Relaxed structures: I4/mmm Ca4Sb2O(001) on Pm-3m BaSnO3(100)

4 cells of Ca4Sb2O(001) on 5 of BaSnO3(100), with [100] along [012]; the film is strained by −1.5% and −1.5% in the plane and +0.9% along its normal. The learned potential PET-MAD placed the film on the substrate, for up to three pairs of terminations. DFT then relaxed up to 6 Å on each side of the interface, with the rest of the substrate held and the rest of the film rigid, and the same atoms of each slab alone.

The interface (25 Ba, 48 Ca, 87 O, 24 Sb and 25 Sn atoms), relaxed in r2SCAN+rVV10:
209
Lattice="4.1233 8.2465 0 -8.2465 4.1233 0 0 0 56" pbc="T T F"
O -2.065 2.06 6.557
O -6.188 6.183 6.557
O -2.065 6.183 6.557
O 2.059 6.183 6.557
O -2.065 10.307 6.557
Ba -8.245 4.122 6.681
Ba -4.122 4.122 6.681
Ba 0.001 4.122 6.681
Ba -4.122 8.245 6.681
Ba 0.001 8.245 6.681
Sn -2.063 2.059 8.596
O 0 2.06 8.618
O -6.184 4.122 8.618
O -2.061 4.122 8.618
Sn -6.186 6.183 8.596
O -4.123 6.183 8.618
Sn -2.063 6.183 8.596
O 0 6.183 8.618
Sn 2.061 6.183 8.596
O -6.184 8.245 8.618
O -2.061 8.245 8.618
O 2.062 8.245 8.618
O -4.123 10.307 8.618
Sn -2.063 10.306 8.596
O 0 10.307 8.618
O -2.063 2.062 10.667
Ba -4.126 4.12 10.696
Ba -0.003 4.12 10.696
O -6.186 6.185 10.667
O -2.063 6.185 10.667
O 2.061 6.185 10.667
Ba -4.126 8.244 10.696
Ba -0.002 8.244 10.696
Ba 4.121 8.244 10.696
O -2.063 10.309 10.667
O -4.123 2.062 12.73
Sn -2.062 2.062 12.73
O 0 2.062 12.73
O -6.185 4.123 12.73
O -2.062 4.123 12.73
O 2.062 4.123 12.73
Sn -6.185 6.185 12.73
O -4.123 6.185 12.73
Sn -2.062 6.185 12.73
O 0 6.185 12.73
Sn 2.062 6.185 12.73
O -2.062 8.247 12.73
O 2.062 8.246 12.73
O -4.123 10.308 12.73
Sn -2.062 10.308 12.73
Ba 0 0 14.792
O -2.062 2.062 14.792
Ba -4.123 4.123 14.792
Ba 0 4.123 14.792
O -6.185 6.185 14.792
O -2.062 6.185 14.792
O 2.062 6.185 14.792
Ba -4.123 8.246 14.792
Ba 0 8.246 14.792
O -2.062 10.308 14.792
O -4.123 2.062 16.854
Sn -2.062 2.062 16.854
O 0 2.062 16.854
O -6.185 4.123 16.854
O -2.062 4.123 16.854
O 2.062 4.123 16.854
Sn -6.185 6.185 16.854
O -4.123 6.185 16.854
Sn -2.062 6.185 16.854
O 0 6.185 16.854
Sn 2.062 6.185 16.854
O -2.062 8.247 16.854
O 2.062 8.246 16.854
O -4.123 10.308 16.854
Sn -2.062 10.308 16.854
Ba 0 0 18.915
O -2.062 2.062 18.915
Ba -4.123 4.123 18.915
Ba 0 4.123 18.915
O -6.185 6.185 18.915
O -2.062 6.185 18.915
O 2.062 6.185 18.915
Ba -4.123 8.246 18.915
Ba 0 8.246 18.915
O -2.062 10.308 18.915
O -0.007 6.2 20.943
Sn 2.058 6.186 20.944
O -6.176 8.243 20.945
Sn -2.066 2.054 20.992
O 0.001 2.056 21.023
O -6.193 4.135 21.016
O -2.04 4.115 21.001
Sn -6.174 6.191 20.996
O -4.108 6.162 20.998
Sn -2.052 6.177 20.98
O -2.082 8.247 20.999
O 2.066 8.247 20.998
O -4.127 10.323 21.005
Sn -2.07 10.322 20.994
O -0.005 10.308 20.985
Ba -4.103 4.113 23.043
Ba -0.014 4.086 22.976
Ba -8.211 4.174 23.038
O 1.965 6.11 22.961
Ba -4.097 8.211 22.969
Ba -0.05 8.292 22.978
O -2.102 2.041 23.093
O -2.004 6.18 23.094
O -6.152 6.268 23.092
O -2.033 10.321 23.081
Sn 2.086 6.195 24.939
O -4.165 10.158 24.894
O 0.012 2.212 25.027
O -5.949 4.193 25.023
O 1.846 8.168 25.004
Sn -2.052 1.972 25.206
O -2.129 4.074 25.196
Sn -2.035 6.137 25.179
Sn -6.185 6.185 25.237
O -4.082 6.274 25.188
O -2.012 8.259 25.219
Sn -2.136 10.43 25.203
O 2.08 4.204 25.298
O 0.069 6.101 25.277
O -0.061 10.302 25.265
Ca 0 3.993 26.613
Ca -3.994 8.28 26.555
Ca -0.097 8.254 26.578
Ca -4.136 4.084 26.82
Sb -2.14 1.692 28.032
Sb -2.882 10.84 28.026
Sb -1.709 6.003 28.133
Sb -5.914 6.723 28.221
Ca -4.372 9.233 30.444
Ca 0.765 4.033 30.518
Ca 2.819 8.211 30.492
Ca -2.303 3.143 30.628
Ca -6.511 4.982 30.578
Ca -3.494 6.176 30.57
Ca -0.301 7.141 30.612
Ca -1.224 10.214 30.551
O 1.792 6.137 30.791
O -4.394 4.058 30.885
O -2.346 8.206 30.932
O -0.277 2.003 30.957
Sb -1.311 5.099 32.771
Sb -5.434 7.161 32.771
Sb 0.751 9.222 32.771
Sb -3.372 11.284 32.771
Ca -0.281 2.006 33.211
Ca -4.404 4.067 33.211
Ca 1.781 6.129 33.211
Ca -2.342 8.19 33.211
Ca -1.312 5.098 35.956
Ca -5.435 7.16 35.956
Ca 0.75 9.222 35.956
Ca -3.374 11.283 35.956
Sb -0.282 2.006 36.398
Sb -4.405 4.067 36.398
Sb 1.78 6.129 36.398
Sb -2.343 8.191 36.398
Ca -2.343 3.037 38.685
Ca 0.749 4.068 38.684
Ca -6.467 5.098 38.685
O -1.313 5.1 38.684
Ca -3.374 6.13 38.684
O -5.436 7.161 38.684
Ca -0.282 7.16 38.685
Ca 2.811 8.191 38.684
Ca -4.405 9.222 38.685
O 0.749 9.223 38.684
Ca -1.312 10.253 38.684
O -3.374 11.285 38.684
Sb -0.28 2.007 40.972
Sb -4.403 4.068 40.972
Sb 1.782 6.13 40.972
Sb -2.342 8.192 40.972
Ca -1.312 5.098 41.411
Ca -5.435 7.16 41.411
Ca 0.75 9.221 41.411
Ca -3.373 11.283 41.411
Ca -0.281 2.006 44.157
Ca -4.405 4.067 44.157
Ca 1.78 6.129 44.157
Ca -2.343 8.191 44.157
Sb -1.312 5.098 44.598
Sb -5.436 7.16 44.598
Sb 0.749 9.222 44.598
Sb -3.374 11.283 44.598
O -0.282 2.005 46.944
Ca -2.347 3.035 46.885
O -4.406 4.067 46.944
Ca 0.749 4.066 46.884
Ca -6.47 5.096 46.885
Ca -3.374 6.128 46.884
O 1.779 6.129 46.944
Ca -0.285 7.158 46.885
O -2.344 8.19 46.944
Ca 2.811 8.19 46.884
Ca -4.408 9.22 46.885
Ca -1.312 10.251 46.884
Sb -1.313 5.101 49.195
Sb -5.436 7.163 49.195
Sb 0.748 9.224 49.195
Sb -3.375 11.286 49.195
Ca -0.282 2.006 49.442
Ca -4.405 4.068 49.442
Ca 1.78 6.13 49.442
Ca -2.344 8.191 49.442

The strained slab of I4/mmm Ca4Sb2O(001) alone (48 Ca, 12 O and 24 Sb atoms), relaxed in r2SCAN+rVV10:
84
Lattice="4.1233 8.2465 0 -8.2465 4.1233 0 0 0 34.56" pbc="T T F"
Ca -0.288 2.005 6.514
Ca -4.413 4.067 6.511
Ca 1.771 6.128 6.515
Ca -2.352 8.189 6.509
Sb -1.324 5.098 6.766
Sb -5.444 7.159 6.768
Sb 0.738 9.222 6.764
Sb -3.382 11.281 6.765
O -0.29 2.003 9.009
O -4.414 4.064 9.015
O 1.772 6.126 9.006
O -2.352 8.188 9.021
Ca -2.35 3.035 9.077
Ca 0.743 4.063 9.078
Ca -6.474 5.092 9.079
Ca -3.384 6.127 9.083
Ca -0.292 7.154 9.078
Ca 2.801 8.188 9.078
Ca -4.412 9.22 9.079
Ca -1.321 10.248 9.079
Sb -1.32 5.096 11.38
Sb -5.443 7.157 11.38
Sb 0.742 9.219 11.38
Sb -3.381 11.281 11.38
Ca -0.29 2.002 11.819
Ca -4.413 4.064 11.819
Ca 1.772 6.125 11.819
Ca -2.351 8.187 11.819
Ca -1.321 5.095 14.565
Ca -5.444 7.157 14.565
Ca 0.741 9.218 14.565
Ca -3.383 11.28 14.565
Sb -0.29 2.002 15.007
Sb -4.414 4.064 15.007
Sb 1.771 6.126 15.007
Sb -2.352 8.187 15.007
Ca -2.352 3.033 17.293
Ca 0.74 4.065 17.293
Ca -6.475 5.095 17.293
O -1.322 5.096 17.293
Ca -3.383 6.126 17.293
O -5.445 7.158 17.293
Ca -0.291 7.157 17.293
Ca 2.802 8.188 17.293
Ca -4.414 9.218 17.293
O 0.74 9.22 17.293
Ca -1.321 10.25 17.293
O -3.383 11.281 17.293
Sb -0.289 2.003 19.58
Sb -4.412 4.065 19.58
Sb 1.773 6.127 19.58
Sb -2.35 8.188 19.58
Ca -1.321 5.095 20.02
Ca -5.444 7.156 20.02
Ca 0.741 9.218 20.02
Ca -3.382 11.28 20.02
Ca -0.29 2.002 22.766
Ca -4.413 4.064 22.766
Ca 1.771 6.126 22.766
Ca -2.352 8.187 22.766
Sb -1.321 5.095 23.207
Sb -5.445 7.157 23.207
Sb 0.74 9.218 23.207
Sb -3.383 11.28 23.207
Ca -2.356 3.031 25.494
Ca 0.74 4.063 25.493
Ca -6.479 5.093 25.494
Ca -3.383 6.125 25.493
Ca -0.294 7.155 25.494
Ca 2.802 8.186 25.493
Ca -4.417 9.216 25.494
Ca -1.321 10.248 25.493
O -0.291 2.002 25.553
O -4.415 4.064 25.553
O 1.77 6.125 25.553
O -2.353 8.187 25.553
Sb -1.322 5.098 27.804
Sb -5.445 7.159 27.804
Sb 0.74 9.221 27.804
Sb -3.384 11.283 27.804
Ca -0.291 2.003 28.051
Ca -4.414 4.065 28.051
Ca 1.771 6.126 28.051
Ca -2.353 8.188 28.051

The interface (25 Ba, 48 Ca, 87 O, 24 Sb and 25 Sn atoms), relaxed in r2SCAN+rVV10:
209
Lattice="4.1233 8.2465 0 -8.2465 4.1233 0 0 0 56" pbc="T T F"
O -0.001 2.059 6.544
O -6.182 4.122 6.544
O -2.059 4.122 6.544
O -4.124 6.182 6.544
O -0.001 6.182 6.544
O -6.182 8.245 6.544
O -2.059 8.245 6.544
O 2.064 8.245 6.544
O -4.124 10.306 6.544
O -0.001 10.306 6.544
Sn -2.063 2.06 6.563
Sn -6.187 6.184 6.563
Sn -2.063 6.184 6.563
Sn 2.06 6.184 6.563
Sn -2.063 10.307 6.563
Ba -4.125 4.12 8.535
Ba -0.002 4.12 8.535
Ba -4.125 8.243 8.535
Ba -0.002 8.243 8.535
Ba 4.122 8.243 8.535
O -2.062 2.061 8.589
O -6.185 6.184 8.589
O -2.062 6.184 8.589
O 2.062 6.184 8.589
O -2.062 10.307 8.589
O -4.123 2.061 10.645
O 0.001 2.061 10.645
O -6.183 4.122 10.646
O -2.059 4.122 10.646
O -4.123 6.184 10.645
O 0.001 6.184 10.645
O -6.183 8.245 10.646
O -2.059 8.245 10.646
O 2.064 8.245 10.646
O -4.122 10.308 10.645
Sn -2.061 2.06 10.651
Sn -6.184 6.183 10.651
Sn -2.061 6.183 10.651
Sn 2.062 6.183 10.651
Sn -2.061 10.306 10.651
Ba 0 0 12.706
O -2.062 2.062 12.706
Ba -4.123 4.123 12.706
Ba 0 4.123 12.706
O -6.185 6.185 12.706
O -2.062 6.185 12.706
O 2.062 6.185 12.706
Ba -4.123 8.246 12.706
Ba 0 8.246 12.706
O -2.062 10.308 12.706
O -4.123 2.062 14.767
Sn -2.062 2.062 14.767
O 0 2.062 14.767
O -6.185 4.123 14.767
O -2.062 4.123 14.767
O 2.062 4.123 14.767
Sn -6.185 6.185 14.767
O -4.123 6.185 14.767
Sn -2.062 6.185 14.767
O 0 6.185 14.767
Sn 2.062 6.185 14.767
O -2.062 8.247 14.767
O 2.062 8.246 14.767
O -4.123 10.308 14.767
Sn -2.062 10.308 14.767
Ba 0 0 16.829
O -2.062 2.062 16.829
Ba -4.123 4.123 16.829
Ba 0 4.123 16.829
O -6.185 6.185 16.829
O -2.062 6.185 16.829
O 2.062 6.185 16.829
Ba -4.123 8.246 16.829
Ba 0 8.246 16.829
O -2.062 10.308 16.829
O -4.123 2.062 18.89
Sn -2.062 2.062 18.89
O 0 2.062 18.89
O -6.185 4.123 18.89
O -2.062 4.123 18.89
O 2.062 4.123 18.89
Sn -6.185 6.185 18.89
O -4.123 6.185 18.89
Sn -2.062 6.185 18.89
O 0 6.185 18.89
Sn 2.062 6.185 18.89
O -2.062 8.247 18.89
O 2.062 8.246 18.89
O -4.123 10.308 18.89
Sn -2.062 10.308 18.89
O -2.062 2.062 20.91
Ba -4.146 4.139 20.918
Ba 0.016 4.146 20.918
Ba -4.124 8.246 20.918
Ba -0.016 8.224 20.918
Ba -4.101 12.354 20.918
O -6.163 6.174 20.971
O -2.052 6.207 20.971
O 2.051 6.163 20.971
O -2.084 10.319 20.971
Sn -2.062 2.062 22.906
O 0.017 2.064 22.912
O -2.065 4.142 22.913
O 2.063 8.229 22.913
O -0.019 10.306 22.913
O 2.055 4.173 23.027
O -4.174 6.179 23.027
O -2.056 8.196 23.027
O -4.074 10.314 23.027
Sn -6.204 6.231 23.064
Sn -2.109 6.167 23.064
Sn 2.107 6.203 23.064
Sn -2.044 10.261 23.064
O -6.186 4.123 23.163
O -0.001 6.185 23.163
Ba 0.032 0.196 24.933
O -2.062 2.062 24.869
Ba -4.158 3.926 24.932
Ba -0.198 4.157 24.932
Ba -4.125 8.247 24.91
Ba 0.196 8.214 24.933
O -2.311 5.978 25.167
O -6.393 6.433 25.167
O 2.308 6.392 25.168
O -1.856 10.06 25.168
Ca 1.375 2.794 27.48
Ca -2.8 5.501 27.481
Ca 2.792 6.869 27.484
Ca -1.382 9.572 27.482
Sb -2.068 2.059 27.996
Sb -6.191 4.121 28.203
Sb -0.005 6.184 28.203
Sb -4.129 8.245 28.306
Ca -0.035 1.026 30.452
Ca -4.101 3.094 30.453
Ca -1.034 4.093 30.452
Ca 1.022 8.274 30.453
O 1.031 3.071 30.645
Ca 2.029 5.144 30.559
O -3.079 5.159 30.645
Ca -5.153 6.157 30.559
Ca -2.042 7.221 30.559
O 3.066 7.207 30.643
O -1.044 9.296 30.644
Ca -3.106 10.333 30.559
Sb -2.068 2.06 32.754
Sb -6.191 4.122 32.754
Sb -0.006 6.184 32.754
Sb -4.129 8.245 32.754
Ca 1.024 3.09 33.194
Ca -3.099 5.152 33.194
Ca 3.085 7.213 33.194
Ca -1.038 9.275 33.194
Ca -2.069 2.059 35.939
Ca -6.192 4.121 35.939
Ca -0.007 6.183 35.939
Ca -4.131 8.244 35.939
Sb 1.023 3.09 36.381
Sb -3.1 5.152 36.381
Sb 3.085 7.213 36.381
Sb -1.039 9.275 36.381
Ca -0.008 1.029 38.667
O -2.07 2.061 38.667
Ca -4.131 3.091 38.667
O -6.193 4.122 38.667
Ca -1.039 4.121 38.668
Ca 2.054 5.152 38.667
Ca -5.162 6.183 38.668
O -0.008 6.184 38.667
Ca -2.069 7.214 38.667
O -4.131 8.246 38.667
Ca 1.023 8.244 38.668
Ca -3.1 10.306 38.668
Sb 1.025 3.091 40.955
Sb -3.099 5.153 40.955
Sb 3.086 7.214 40.955
Sb -1.037 9.276 40.955
Ca -2.069 2.059 41.395
Ca -6.192 4.121 41.395
Ca -0.007 6.182 41.395
Ca -4.13 8.244 41.395
Ca 1.023 3.09 44.14
Ca -3.1 5.152 44.14
Ca 3.085 7.213 44.14
Ca -1.038 9.275 44.14
Sb -2.069 2.059 44.582
Sb -6.193 4.121 44.582
Sb -0.008 6.183 44.582
Sb -4.131 8.244 44.582
Ca -0.008 1.027 46.867
Ca -4.131 3.089 46.867
O 1.022 3.09 46.928
Ca -1.042 4.119 46.868
O -3.101 5.151 46.928
Ca 2.054 5.151 46.867
Ca -5.165 6.181 46.868
Ca -2.069 7.212 46.867
O 3.084 7.213 46.928
Ca 1.02 8.242 46.868
O -1.039 9.275 46.928
Ca -3.104 10.304 46.868
Sb -2.07 2.062 49.178
Sb -6.194 4.124 49.178
Sb -0.009 6.185 49.178
Sb -4.132 8.247 49.178
Ca 1.022 3.091 49.426
Ca -3.101 5.152 49.426
Ca 3.084 7.214 49.426
Ca -1.039 9.276 49.426
